Relaxed surfaces of BaSrO2 (R-3m)

Miller indices refer to the conventional cell with roughly a = 3.8 Å, c = 18.5 Å. A slab's termination, or an adsorbate's site, needn't be the most stable one. Unless it was free, the lattice is the bulk crystal's, which may come from another functional.

A (0001) slab (6 Ba, 12 O and 6 Sr atoms), relaxed in r2SCAN:
24
Lattice="3.7753 0 0 0 6.5391 0 0 0 34.422" pbc="T T F"
Ba 0 0.267 8.231
O 1.888 5.74 9.435
O 0 1.977 9.769
Sr 0 4.235 10.833
Sr 1.888 1.102 11.153
O 1.888 3.335 12.358
O 0 6.521 12.55
Ba 0 2.185 14.141
Ba 1.888 5.405 14.071
O 1.888 1.11 15.727
O 0 4.348 15.785
Sr 0 0 17.211
Sr 1.888 3.27 17.211
O 0 2.191 18.637
O 1.888 5.429 18.695
Ba 0 4.354 20.281
Ba 1.888 1.135 20.351
O 0 0.018 21.872
O 1.888 3.204 22.064
Sr 1.888 5.437 23.269
Sr 0 2.304 23.589
O 0 4.562 24.653
O 1.888 0.799 24.987
Ba 0 6.272 26.191

A (10-14) slab (8 Ba, 16 O and 8 Sr atoms), relaxed in r2SCAN with the first 8 atoms held:
32
Lattice="3.7753 0 0 0 7.5852 0 0 0 34.6411" pbc="T T F"
O 1.888 1.976 15.927
Ba 0 0 15.983
Sr 0 3.793 15.983
O 1.888 5.609 16.039
O 0 3.855 18.603
Ba 1.888 1.879 18.658
Sr 1.888 5.672 18.658
O 0 7.488 18.714
Ba 1.888 1.906 7.878
O 0 3.92 8.061
Sr 1.888 5.757 8.085
O 0 7.557 8.109
Sr 0 0.055 10.621
O 1.888 1.848 10.573
Ba 0 3.797 10.63
O 1.888 5.82 10.566
O 0 0.116 13.259
Sr 1.888 1.919 13.327
Ba 1.888 5.706 13.293
O 0 3.723 13.395
O 1.888 5.742 21.246
Ba 0 3.758 21.348
Sr 0 7.545 21.315
O 1.888 1.763 21.382
Sr 1.888 1.824 24.02
Ba 1.888 5.668 24.011
O 0 0.031 24.068
O 0 3.644 24.075
O 1.888 1.907 26.532
Sr 0 3.708 26.556
O 1.888 5.544 26.58
Ba 0 7.558 26.763
